Relaxed structures from a DFT study of P substituting for Sc at the coincidence interface of Al3Sc(111) with O-terminated α-quartz SiO2(0001)

They can include metastable forms and reference structures, such as a clean host or a free molecule. Learned potentials proposed many of the starting structures, and made any amorphous part.

A periodic cell (Al81PSc26), relaxed in r2SCAN:
108
Lattice="12.2598 0 0 0 12.2598 0 0 0 12.2598" pbc="T T T"
Al 10.252 1.998 -0.001
Sc 12.216 8.132 -0.001
Al 2.011 10.09 0.001
Al 10.253 10.263 0
Al 6.105 0 2.036
Al 10.252 0 1.998
Al 8.156 2.033 2.031
Al 12.206 2.02 2.019
Al 4.061 2.051 2.049
Al 6.104 4.084 2.041
Al 10.19 4.084 2.042
Al 4.06 6.13 2.049
Al 8.143 6.13 2.042
Al 6.103 8.176 2.041
Al 10.189 8.175 2.043
Al 8.155 10.227 2.032
Al 12.206 10.239 2.019
Al 2.001 4.082 2.057
Al 12.226 6.13 2.057
Al 2.001 8.179 2.057
Al 4.06 10.208 2.05
Al 2.009 12.257 2.169
Sc 4.072 0 4.095
Sc 8.148 0 4.082
Sc 12.216 0 4.129
Al 6.104 2.042 4.081
Al 10.188 2.045 4.082
Al 2.003 2.058 4.084
Sc 4.051 4.086 4.085
Sc 8.139 4.08 4.078
Sc 12.218 4.101 4.1
Al 2.011 6.13 4.094
Al 6.1 6.13 4.081
Al 10.17 6.13 4.086
Sc 4.051 8.173 4.086
Sc 8.139 8.179 4.079
Sc 12.219 8.158 4.1
Al 2.002 10.201 4.083
Al 6.103 10.217 4.081
Al 10.188 10.215 4.082
Al 2.021 0 6.128
Al 6.116 0 6.127
Al 10.172 0 6.129
Al 8.144 2.043 6.128
Al 4.06 2.05 6.128
Al 12.226 2.059 6.129
Al 2.01 4.093 6.128
Al 6.101 4.083 6.129
Al 10.172 4.087 6.128
Al 4.054 6.13 6.129
Al 8.136 6.13 6.128
Al 12.21 6.13 6.129
Al 2.01 8.166 6.13
Al 6.101 8.177 6.128
Al 10.172 8.173 6.129
Al 4.059 10.21 6.128
Al 8.144 10.217 6.128
Al 12.228 10.2 6.129
Sc 12.215 0.001 8.129
Sc 4.071 0 8.161
Sc 8.146 0 8.174
Al 6.103 2.043 8.174
Al 10.187 2.045 8.174
Al 2.002 2.059 8.174
Sc 4.052 4.087 8.171
Sc 8.139 4.081 8.178
Sc 12.218 4.102 8.157
Al 2.011 6.131 8.164
Al 6.1 6.13 8.175
Al 10.172 6.13 8.171
Sc 4.052 8.174 8.171
Sc 8.139 8.179 8.178
Sc 12.219 8.16 8.158
Al 2.002 10.201 8.174
Al 6.103 10.216 8.175
Al 10.187 10.215 8.174
Al 2.01 0.002 10.086
Al 6.105 0 10.22
Al 8.154 2.033 10.225
Al 12.207 2.018 10.238
Al 4.06 2.052 10.206
Al 2.002 4.083 10.199
Al 6.102 4.084 10.215
Al 10.189 4.085 10.214
Al 4.06 6.131 10.207
Al 8.144 6.13 10.214
Al 12.228 6.131 10.199
Al 2.001 8.179 10.2
Al 6.102 8.176 10.215
Al 10.189 8.175 10.214
Al 4.061 10.209 10.206
Al 8.154 10.227 10.225
Al 12.207 10.242 10.239
Al 10.251 0.001 10.259
P 1.034 0.002 12.257
Sc 4.027 0 12.257
Sc 8.148 0 12.258
Al 6.105 2.038 12.257
Al 2.014 2.172 12.255
Sc 4.072 4.096 12.258
Sc 8.147 4.085 12.257
Sc 12.217 4.129 12.258
Al 2.021 6.13 12.258
Al 6.115 6.13 12.258
Al 10.173 6.13 12.258
Sc 4.071 8.164 12.258
Sc 8.146 8.176 12.258
Al 6.106 10.223 12.257

A periodic cell (Al60O48PSc19Si20), relaxed in r2SCAN with the first 24 atoms held:
148
Lattice="8.6688 5.0049 0 -8.6688 5.0049 0 -0.9895 0.6145 26.0755" pbc="T T T"
Si -1.861 3.516 21.544
Si -6.321 6.066 21.567
Si 2.376 6.011 21.687
Si -1.43 8.113 21.749
O 2.099 2.583 21.96
O -2.145 4.993 22.058
O 1.904 7.372 22.425
O -1.345 9.436 22.685
O -1.459 2.54 22.798
O 2.559 5.065 23.048
O -6.461 5.19 22.994
O -0.917 7.055 22.97
Al 2.22 3.282 23.623
Al -2.137 5.674 23.707
Al 2.312 8.431 23.849
Sc 6.624 5.895 24.072
Al -0.446 3.307 24.202
Sc 0.767 5.935 24.161
Al -0.732 8.459 24.285
Al -3.807 3.241 24.42
Al 3.835 5.717 24.376
Sc -4.898 5.806 24.434
Al -7.719 5.936 24.428
Al -3.647 8.241 24.405
Sc -1.096 3.577 0.399
Al 3.301 6.011 0.43
Sc 1.792 8.47 0.439
Al 0.321 1.045 0.505
Al 1.814 3.575 0.499
Al 0.341 6.026 0.495
Al -1.134 8.556 0.478
Al -3.989 3.522 0.636
Sc 4.648 3.48 0.64
Al -5.432 5.987 0.586
Al 6.153 6.008 0.576
Al -2.556 6.053 0.619
Al -1.112 1.847 2.865
Sc 1.771 1.843 2.871
Al -5.475 4.323 2.898
Al -2.551 4.321 2.903
Al 0.315 4.34 2.86
Al 3.193 4.346 2.889
Al 6.108 4.34 2.922
Al -4.007 6.82 2.929
Al 1.767 6.837 2.868
Sc 4.651 6.823 2.928
Sc -1.111 6.855 2.877
Al 0.329 9.353 2.866
Al 0.299 2.656 5.241
Al 3.181 2.651 5.242
Al -6.92 5.16 5.242
Sc 1.752 5.163 5.241
Sc 7.537 5.157 5.235
Al 0.325 7.659 5.23
Al -2.573 2.663 5.271
Sc -4.03 5.152 5.258
Al -1.138 5.158 5.253
Al 4.642 5.158 5.274
Al -2.569 7.647 5.25
Al 3.199 7.661 5.284
Al 0.234 0.943 7.626
Sc 4.602 3.444 7.582
Sc -1.154 3.475 7.62
Al 1.702 3.484 7.585
Al -2.631 5.928 7.634
Al -5.491 5.951 7.606
Al 0.306 5.959 7.616
Al 6.027 5.99 7.641
Al -1.143 8.444 7.563
Sc 1.729 8.477 7.622
Al -4.041 3.437 7.701
Al 3.206 5.993 7.689
Al 6.139 4.27 9.784
Sc 1.695 1.842 9.888
Al 3.172 4.288 9.932
Sc -1.149 6.762 9.939
Al -1.329 1.73 10.035
Al -5.485 4.205 9.997
Al -4.065 6.768 9.991
Al 0.273 9.317 10.037
Al -2.628 4.168 10.107
Al 0.247 4.284 10.069
Al 1.714 6.795 10.094
P 3.083 5.664 11.922
Al 5.464 5.43 12.046
Al -6.993 5.447 12.13
Al -2.58 7.812 12.086
Al 2.281 3.269 12.409
Sc -4.166 5.01 12.452
Al 2.573 7.969 12.522
Al -0.15 6.816 12.585
Sc -0.712 2.094 12.82
O 0.7 3.524 13.282
O -3.353 6.703 13.337
O -8.415 5.393 13.427
O 6.008 6.444 13.518
O -4.628 3.194 13.589
O 1.085 7.912 13.659
O 3.21 3.151 13.92
O -0.529 5.729 13.907
Si 0.223 4.478 14.518
Si 4.81 7.056 14.471
Si -4.317 7.253 14.531
Si 0.471 9.198 14.517
O 3.823 5.898 15.026
O -0.909 8.67 15.143
O -0.79 3.378 15.217
O -4.897 5.858 15.165
O 1.38 4.908 15.535
O -3.415 7.98 15.646
O -7.278 4.829 15.684
O -3.237 2.768 15.769
Si 2.717 5.543 16.162
Si -5.964 5.529 16.335
Si -2.023 8.431 16.292
Si -1.873 3.283 16.437
O 2.325 6.949 16.876
O -2.103 4.757 17.018
O 6.366 4.84 17.015
O -6.246 6.903 17.149
O 3.255 4.46 17.242
O -5.358 4.42 17.33
O -1.507 7.316 17.345
O -1.384 2.233 17.567
Si 2.858 8.015 17.967
Si 2.814 3.16 18.109
Si -1.663 5.887 18.085
Si 7.033 5.748 18.168
O -0.242 10.053 18.567
O -0.24 5.46 18.702
O 4.166 7.396 18.66
O 1.505 3.517 18.975
O 1.692 8.281 19.047
O -4.625 7.802 19.099
O -2.797 5.942 19.227
O 6.046 5.787 19.457
Si 0.582 9.248 19.701
Si 0.445 4.439 19.758
Si 4.857 6.765 19.963
Si -3.786 6.852 20.12
O -0.666 3.492 20.437
O -0.394 8.259 20.527
O -7.4 5.391 20.59
O 3.733 5.98 20.827
O -3.203 2.92 20.871
O 1.16 5.38 20.862
O -4.826 5.906 20.933
O -2.882 7.758 21.133

A periodic cell (Al60O48PSc19Si20), relaxed in r2SCAN with the first 24 atoms held:
148
Lattice="8.6688 5.0049 0 -8.6688 5.0049 0 -0.9895 0.6145 26.0755" pbc="T T T"
Si -1.861 3.516 21.544
Si -6.321 6.066 21.567
Si 2.376 6.011 21.687
Si -1.43 8.113 21.749
O 2.099 2.583 21.96
O -2.145 4.993 22.058
O 1.904 7.372 22.425
O -1.345 9.436 22.685
O -1.459 2.54 22.798
O 2.559 5.065 23.048
O -6.461 5.19 22.994
O -0.917 7.055 22.97
Al 2.22 3.282 23.623
Al -2.137 5.674 23.707
Al 2.312 8.431 23.849
Sc 6.624 5.895 24.072
Al -0.446 3.307 24.202
Sc 0.767 5.935 24.161
Al -0.732 8.459 24.285
Al -3.807 3.241 24.42
Al 3.835 5.717 24.376
Sc -4.898 5.806 24.434
Al -7.719 5.936 24.428
Al -3.647 8.241 24.405
Sc -1.059 3.581 0.402
Al 3.337 6.011 0.434
Sc 1.837 8.472 0.444
Al 0.363 1.052 0.515
Al 1.859 3.575 0.498
Al 0.385 6.025 0.503
Al -1.092 8.555 0.482
Al -3.942 3.535 0.644
Al -5.395 5.997 0.588
Al 6.199 6.01 0.572
Al -2.511 6.057 0.617
Sc 4.697 3.488 0.656
Sc 1.853 1.846 2.885
Al -1.032 1.853 2.868
Al -5.391 4.329 2.91
Al -2.475 4.324 2.903
Al 0.4 4.347 2.862
Al 6.186 4.348 2.934
Al 3.272 4.35 2.91
Al -3.928 6.826 2.947
Al 1.849 6.843 2.883
Sc 4.73 6.824 2.911
Sc -1.033 6.864 2.884
Al 0.412 9.355 2.879
Al 0.434 2.66 5.238
Al -1.015 5.165 5.234
Sc 7.646 5.174 5.243
Al -2.47 2.654 5.253
Al 3.3 2.653 5.277
Sc -3.915 5.142 5.282
Al -6.806 5.161 5.261
Sc 1.872 5.165 5.265
Al 4.753 5.159 5.286
Al -2.468 7.664 5.273
Al 0.428 7.672 5.252
Al 3.301 7.658 5.275
Al 0.44 0.967 7.59
Sc -0.987 3.479 7.565
Al 1.88 3.479 7.649
Al -5.351 5.963 7.638
Al -2.472 5.973 7.594
Al 0.451 5.973 7.598
Al 6.199 5.964 7.631
Al -1.019 8.507 7.599
Al -3.898 3.45 7.653
Sc 4.749 3.458 7.675
Al 3.33 5.978 7.673
Sc 1.872 8.474 7.676
Al -0.986 1.745 9.894
Al -2.327 4.298 9.938
Sc -0.992 6.798 9.851
Sc 1.87 1.76 9.995
Al -5.356 4.287 10.048
Al 0.471 4.31 9.993
Al 6.242 4.281 10.046
Al -3.895 6.698 10.028
Sc 4.769 6.793 10.053
Al 0.358 9.306 10.069
Al 3.305 4.313 10.156
Al 1.851 6.726 10.201
P -2.17 2.731 11.816
Al -2.368 7.407 12.138
Al 2.415 8.264 12.322
Al 0.028 1.854 12.415
Al 2.366 3.008 12.378
Sc -3.738 4.583 12.417
Al 4.858 4.521 12.524
Al 0.137 6.808 12.485
O -0.362 0.523 13.446
O -3.212 6.329 13.437
O -4.901 3.128 13.53
O 0.915 3.139 13.509
O 0.986 8.254 13.462
O 3.673 3.281 13.621
O -0.008 5.584 13.692
O 5.141 5.792 13.651
Si 0.172 9.381 14.388
Si 0.213 4.254 14.516
Si 4.346 6.897 14.469
Si -4.231 7.092 14.457
O -1.111 3.487 15.038
O -5.255 5.953 14.968
O 3.091 6.095 15.105
O -0.992 8.493 15.084
O -3.459 2.595 15.646
O -7.607 5.042 15.578
O -3.448 7.733 15.688
O 1.08 4.592 15.842
Si -6.2 5.501 16.217
Si -2.096 3.177 16.28
Si -2.039 8.243 16.284
Si 2.352 5.435 16.366
O -5.613 4.191 16.96
O 6.325 4.619 17.044
O -2.332 4.577 17.056
O 3.21 4.343 17.213
O -6.263 6.755 17.24
O -1.49 2.092 17.326
O 1.984 6.703 17.304
O -1.495 7.103 17.287
Si 2.721 7.978 17.971
Si 2.816 3.057 18.128
Si -1.725 5.697 18.056
Si 6.956 5.68 18.077
O -0.294 5.262 18.648
O 4.119 7.507 18.622
O -0.297 10.093 18.571
O 1.546 3.437 19.04
O -4.585 7.744 19.083
O 1.743 8.483 19.133
O -2.789 5.861 19.259
O 5.96 5.816 19.352
Si 0.533 9.342 19.729
Si 0.462 4.374 19.767
Si 4.818 6.821 19.902
Si -3.767 6.802 20.122
O -0.631 3.445 20.489
O -0.406 8.289 20.523
O -7.498 5.486 20.648
O -3.19 2.928 20.838
O 1.163 5.386 20.834
O 3.714 6.03 20.797
O -4.84 5.874 20.927
O -2.878 7.721 21.141

A periodic cell (Al60O48PSc19Si20), relaxed in r2SCAN with the first 24 atoms held:
148
Lattice="8.6688 5.0049 0 -8.6688 5.0049 0 -0.9895 0.6145 26.0755" pbc="T T T"
Si -1.861 3.516 21.544
Si -6.321 6.066 21.567
Si 2.376 6.011 21.687
Si -1.43 8.113 21.749
O 2.099 2.583 21.96
O -2.145 4.993 22.058
O 1.904 7.372 22.425
O -1.345 9.436 22.685
O -1.459 2.54 22.798
O 2.559 5.065 23.048
O -6.461 5.19 22.994
O -0.917 7.055 22.97
Al 2.22 3.282 23.623
Al -2.137 5.674 23.707
Al 2.312 8.431 23.849
Sc 6.624 5.895 24.072
Al -0.446 3.307 24.202
Sc 0.767 5.935 24.161
Al -0.732 8.459 24.285
Al -3.807 3.241 24.42
Al 3.835 5.717 24.376
Sc -4.898 5.806 24.434
Al -7.719 5.936 24.428
Al -3.647 8.241 24.405
Sc -1.102 3.581 0.397
Al 3.295 6.015 0.425
Sc 1.791 8.471 0.443
Al 0.318 1.05 0.506
Al 1.807 3.579 0.502
Al 0.332 6.029 0.498
Al -1.138 8.557 0.482
Al -3.991 3.527 0.629
Sc 4.641 3.487 0.639
Al -5.437 5.994 0.585
Al 6.153 6.011 0.571
Al -2.562 6.056 0.626
Al -1.117 1.848 2.856
Sc 1.765 1.843 2.874
Al -5.478 4.326 2.894
Al -2.553 4.321 2.9
Al 0.307 4.34 2.865
Al 6.099 4.347 2.922
Al 3.181 4.352 2.895
Al -4.015 6.829 2.929
Al 1.759 6.837 2.871
Sc 4.64 6.826 2.899
Sc -1.118 6.859 2.896
Al 0.323 9.352 2.874
Al -2.581 2.661 5.237
Al 0.295 2.664 5.235
Al 3.172 2.658 5.243
Al -6.93 5.161 5.245
Sc 7.524 5.167 5.236
Al 0.312 7.67 5.248
Sc -4.032 5.152 5.252
Al -1.145 5.168 5.279
Sc 1.727 5.17 5.267
Al 4.627 5.173 5.255
Al -2.591 7.666 5.256
Al 3.177 7.654 5.253
Al 0.264 0.92 7.625
Al -4.065 3.447 7.577
Sc -1.162 3.418 7.605
Al 1.698 3.497 7.595
Sc 4.556 3.495 7.581
Al 6.045 5.949 7.605
Al -5.471 5.972 7.593
Al -1.147 8.416 7.595
Sc 1.755 8.466 7.624
Al -2.59 6.011 7.665
Al 3.141 5.975 7.654
Al 0.223 5.992 7.778
Al 6.158 4.162 9.783
Al -2.681 4.349 9.806
Sc 1.731 1.893 9.86
Al -4.012 6.818 9.948
Sc 4.591 6.827 9.946
Al -5.525 4.324 9.986
Al 0.225 9.234 9.952
Al -1.18 1.692 10.07
Al 0.169 4.306 10.133
Al 3.194 4.369 10.165
Al 1.598 6.741 10.231
P -1.553 4.536 11.847
Al -7.219 5.425 12.033
Al -2.346 7.563 12.031
Al 5.578 5.164 12.118
Al 2.27 3.023 12.404
Sc -4.016 4.889 12.39
Al 2.465 8.008 12.416
Al -0.034 6.8 12.711
Sc -0.857 2.237 12.956
O -3.331 6.61 13.297
O -4.694 3.034 13.449
O 0.837 3.427 13.422
O -8.479 5.438 13.416
O 5.926 6.272 13.575
O 3.377 3.249 13.761
O 1.162 8.039 13.751
O -0.134 5.801 14.149
Si 4.718 6.975 14.44
Si -4.281 7.246 14.447
Si 0.436 9.282 14.543
Si 0.356 4.39 14.639
O 3.7 5.858 15.019
O -5.015 5.909 15.058
O -0.848 3.361 15.166
O -0.919 8.692 15.164
O -3.405 7.92 15.612
O -3.313 2.776 15.687
O -7.39 4.995 15.726
O 1.444 4.609 15.801
Si 2.719 5.484 16.263
Si -5.999 5.589 16.306
Si -2.036 8.404 16.289
Si -1.948 3.271 16.381
O 2.286 6.908 16.913
O -2.141 4.741 16.987
O 6.318 4.799 17.024
O -5.389 4.409 17.219
O -6.166 6.945 17.171
O -1.528 7.291 17.347
O 3.389 4.508 17.373
O -1.463 2.216 17.505
Si 2.829 8.039 17.936
Si 6.983 5.742 18.146
Si -1.682 5.854 18.072
Si 2.866 3.183 18.161
O -0.281 10.09 18.572
O -0.257 5.426 18.684
O 4.146 7.465 18.658
O 1.528 3.528 18.987
O 1.67 8.341 19.01
O -2.804 5.901 19.23
O -4.609 7.787 19.167
O 6.002 5.804 19.435
Si 0.557 9.283 19.691
Si 0.446 4.435 19.758
Si 4.833 6.797 19.947
Si -3.771 6.81 20.148
O -0.66 3.486 20.441
O -0.402 8.277 20.521
O -7.41 5.411 20.587
O 3.718 5.999 20.809
O -3.206 2.928 20.871
O 1.151 5.391 20.86
O -4.821 5.872 20.959
O -2.874 7.723 21.154

A periodic cell (Al60O48PSc19Si20), relaxed in r2SCAN with the first 24 atoms held:
148
Lattice="8.6688 5.0049 0 -8.6688 5.0049 0 -0.9895 0.6145 26.0755" pbc="T T T"
Si -1.861 3.516 21.544
Si -6.321 6.066 21.567
Si 2.376 6.011 21.687
Si -1.43 8.113 21.749
O 2.099 2.583 21.96
O -2.145 4.993 22.058
O 1.904 7.372 22.425
O -1.345 9.436 22.685
O -1.459 2.54 22.798
O 2.559 5.065 23.048
O -6.461 5.19 22.994
O -0.917 7.055 22.97
Al 2.22 3.282 23.623
Al -2.137 5.674 23.707
Al 2.312 8.431 23.849
Sc 6.624 5.895 24.072
Al -0.446 3.307 24.202
Sc 0.767 5.935 24.161
Al -0.732 8.459 24.285
Al -3.807 3.241 24.42
Al 3.835 5.717 24.376
Sc -4.898 5.806 24.434
Al -7.719 5.936 24.428
Al -3.647 8.241 24.405
Sc -1.097 3.541 0.404
Al 3.299 5.972 0.43
Sc 1.798 8.435 0.434
Al 0.327 1.011 0.515
Al 1.816 3.534 0.502
Al 0.342 5.989 0.489
Al -1.13 8.521 0.481
Sc 4.652 3.444 0.633
Al -3.986 3.492 0.628
Al -5.431 5.951 0.597
Al -2.55 6.02 0.616
Al 6.16 5.973 0.571
Al -1.105 1.781 2.867
Sc 1.774 1.777 2.905
Al -5.464 4.261 2.895
Al -2.545 4.255 2.898
Al 0.323 4.276 2.854
Al 3.201 4.282 2.889
Al 6.121 4.282 2.915
Al -3.998 6.759 2.929
Sc -1.099 6.792 2.877
Al 1.777 6.773 2.859
Sc 4.658 6.757 2.897
Al 0.337 9.288 2.867
Al -2.569 2.565 5.246
Al -1.118 5.07 5.237
Sc 1.759 5.07 5.231
Sc 7.544 5.074 5.246
Al -2.566 7.563 5.234
Al 0.325 7.572 5.23
Al 0.313 2.57 5.264
Al 3.197 2.566 5.256
Al -6.913 5.064 5.259
Sc -4.019 5.055 5.261
Al 4.651 5.074 5.251
Al 3.211 7.557 5.251
Al -4.033 3.339 7.626
Sc -1.166 3.37 7.596
Sc 4.66 3.372 7.56
Al 0.299 5.833 7.614
Al 3.203 5.845 7.599
Al -5.524 5.887 7.644
Al -2.578 5.864 7.567
Al 6.092 5.866 7.618
Sc 1.757 8.308 7.596
Al -1.134 8.354 7.565
Al 0.33 0.858 7.694
Al 1.745 3.323 7.688
Al -4.013 6.606 9.834
Al 3.12 4.122 9.945
Al -5.575 4.218 9.892
Sc -1.204 6.638 9.941
Sc 4.589 6.709 9.948
Al 0.237 9.057 9.863
Al -1.086 1.647 9.998
Al 0.315 4.139 9.962
Al 6.075 4.248 9.977
Al -2.467 4.063 10.167
Al 1.67 6.52 10.202
P -5.789 7.027 11.385
Al -7.746 5.798 11.541
Al -2.613 7.627 12.146
Al 2.447 8.058 12.221
Sc -4.136 4.986 12.261
Al 4.933 5.01 12.315
Al -0.083 6.988 12.575
Sc -1.154 2.37 12.809
Al 2.713 3.677 13.025
O 0.103 0.709 13.243
O 0.901 3.7 13.276
O -3.392 6.5 13.398
O 1.054 8.286 13.444
O -4.847 3.239 13.459
O 5.686 6.372 13.474
O -0.328 5.94 13.958
Si 0.606 9.6 14.343
Si 4.563 7.126 14.412
O 3.248 2.955 14.526
Si 0.242 4.56 14.482
Si -4.055 7.175 14.731
O -0.964 3.476 14.935
O 3.529 6.045 15.044
O -6.86 5.286 15.159
O -2.904 8.127 15.29
O -0.489 9.081 15.393
O -3.36 2.868 15.643
O 1.24 4.796 15.721
O -4.357 5.934 15.728
Si -1.948 3.329 16.272
Si 2.58 5.517 16.261
Si -5.817 5.642 16.349
Si -1.739 8.551 16.273
O -2.018 4.771 16.953
O 6.344 4.805 17.088
O 2.139 6.838 17.076
O -5.639 4.335 17.244
O 3.296 4.444 17.236
O -1.406 2.233 17.34
O -6.262 6.894 17.268
O -1.36 7.33 17.263
Si -1.641 5.927 18.024
Si 2.736 7.988 18.029
Si 7.036 5.821 18.121
Si 2.81 3.19 18.153
O -0.226 10.147 18.548
O 4.127 7.48 18.658
O -0.278 5.506 18.757
O 1.489 3.588 18.972
O -2.844 6.022 19.099
O -4.648 7.885 19.176
O 1.662 8.307 19.174
O 6.068 5.93 19.415
Si 0.538 9.319 19.715
Si 0.418 4.468 19.775
Si 4.832 6.831 19.95
Si -3.794 6.865 20.105
O -0.683 3.484 20.421
O -0.465 8.322 20.49
O -7.459 5.446 20.625
O 3.716 6.001 20.792
O -3.236 2.956 20.899
O 1.133 5.381 20.901
O -4.843 5.891 20.889
O -2.88 7.711 21.155

A periodic cell (Al60O48PSc19Si20), relaxed in r2SCAN with the first 24 atoms held:
148
Lattice="8.6688 5.0049 0 -8.6688 5.0049 0 -0.9895 0.6145 26.0755" pbc="T T T"
Si -1.861 3.516 21.544
Si -6.321 6.066 21.567
Si 2.376 6.011 21.687
Si -1.43 8.113 21.749
O 2.099 2.583 21.96
O -2.145 4.993 22.058
O 1.904 7.372 22.425
O -1.345 9.436 22.685
O -1.459 2.54 22.798
O 2.559 5.065 23.048
O -6.461 5.19 22.994
O -0.917 7.055 22.97
Al 2.22 3.282 23.623
Al -2.137 5.674 23.707
Al 2.312 8.431 23.849
Sc 6.624 5.895 24.072
Al -0.446 3.307 24.202
Sc 0.767 5.935 24.161
Al -0.732 8.459 24.285
Al -3.807 3.241 24.42
Al 3.835 5.717 24.376
Sc -4.898 5.806 24.434
Al -7.719 5.936 24.428
Al -3.647 8.241 24.405
Sc -1.082 3.641 0.392
Al 3.319 6.074 0.424
Al 0.341 1.11 0.509
Al 1.833 3.637 0.502
Al 0.36 6.085 0.505
Sc 1.811 8.529 0.453
Al -1.116 8.614 0.479
Al -3.967 3.588 0.642
Al -5.422 6.064 0.577
Al -2.543 6.114 0.626
Al 6.179 6.065 0.577
Sc 4.672 3.55 0.659
Al -1.079 1.954 2.863
Sc 1.808 1.952 2.885
Al -5.436 4.434 2.907
Al -2.522 4.428 2.906
Al 0.35 4.451 2.863
Al 3.226 4.458 2.908
Al 6.136 4.454 2.942
Al -3.974 6.936 2.948
Al 1.796 6.947 2.884
Sc 4.678 6.929 2.913
Sc -1.082 6.973 2.885
Al 0.356 9.464 2.882
Al 0.354 2.817 5.228
Al -1.089 5.33 5.245
Al -2.544 2.807 5.253
Al 3.239 2.808 5.273
Al -6.876 5.309 5.26
Sc -3.978 5.295 5.267
Sc 1.795 5.326 5.267
Al 4.68 5.307 5.282
Sc 7.569 5.318 5.262
Al -2.536 7.812 5.279
Al 0.352 7.817 5.256
Al 3.233 7.81 5.282
Al 0.328 1.152 7.586
Al -4.009 3.662 7.649
Sc -1.089 3.689 7.56
Al 1.786 3.69 7.606
Al -5.414 6.143 7.61
Al -2.548 6.18 7.614
Al 6.1 6.189 7.636
Al -1.111 8.663 7.635
Sc 4.665 3.664 7.673
Al 0.34 6.178 7.659
Al 3.233 6.176 7.682
Sc 1.768 8.666 7.666
Sc 1.773 2.007 9.852
Al -1.058 2.142 9.904
Al -2.58 4.568 9.927
Al 0.363 4.537 9.99
Al 6.126 4.524 9.991
Al -4.04 6.942 10.05
Al 0.264 9.57 10.014
Al -5.44 4.529 10.057
Sc -1.142 7.037 10.053
Sc 4.67 7.008 10.068
Al 3.162 4.512 10.182
Al 1.777 6.976 10.178
P -2.322 3.04 11.839
Al -7.048 5.49 12.156
Al 4.875 4.218 12.27
Sc 7.271 5.759 12.333
Al 2.434 2.959 12.4
Al -1.872 5.34 12.461
Al 0.226 6.838 12.481
Al 2.688 8.163 12.524
O -4.561 7.909 13.269
O -8.419 5.274 13.468
O -0.296 5.374 13.498
O 5.554 5.389 13.524
O 3.872 7.496 13.548
O 1.504 3.488 13.743
O -3.021 5.784 13.672
O 1.141 7.841 13.741
Si 4.678 6.47 14.437
Si -4.017 6.79 14.365
Si 0.401 4.286 14.536
Si 0.448 9.091 14.577
O -5.286 5.974 14.959
O -0.719 3.289 15.15
O -0.953 8.518 15.118
O 3.644 5.498 15.206
O -3.09 2.305 15.492
O -3.387 7.643 15.584
O -7.411 4.753 15.798
O 1.059 5.111 15.761
Si -1.861 3.013 16.262
Si -6.079 5.543 16.294
Si 2.51 5.51 16.34
Si -2.034 8.16 16.277
O 2.334 7.004 16.927
O -2.201 4.42 17.002
O 6.301 4.503 17.098
O -5.308 4.454 17.212
O -6.34 6.865 17.184
O -1.475 6.991 17.236
O -1.373 1.957 17.394
O 3.017 4.452 17.449
Si -1.681 5.585 18.013
Si 2.92 8.09 17.957
Si 6.987 5.552 18.122
Si 2.769 3.05 18.201
O -0.232 5.206 18.625
O 4.237 7.467 18.632
O -0.274 9.927 18.577
O -4.564 7.67 19.031
O 1.804 8.368 19.088
O 1.538 3.297 19.201
O -2.769 5.775 19.207
O 6.008 5.738 19.41
Si 0.608 9.236 19.729
Si 0.474 4.338 19.796
Si 4.866 6.763 19.932
Si -3.735 6.741 20.081
O -0.656 3.439 20.485
O -7.432 5.422 20.606
O -0.328 8.229 20.579
O 1.158 5.377 20.845
O 3.713 6.004 20.794
O -3.189 2.886 20.878
O -4.822 5.877 20.938
O -2.837 7.692 21.071
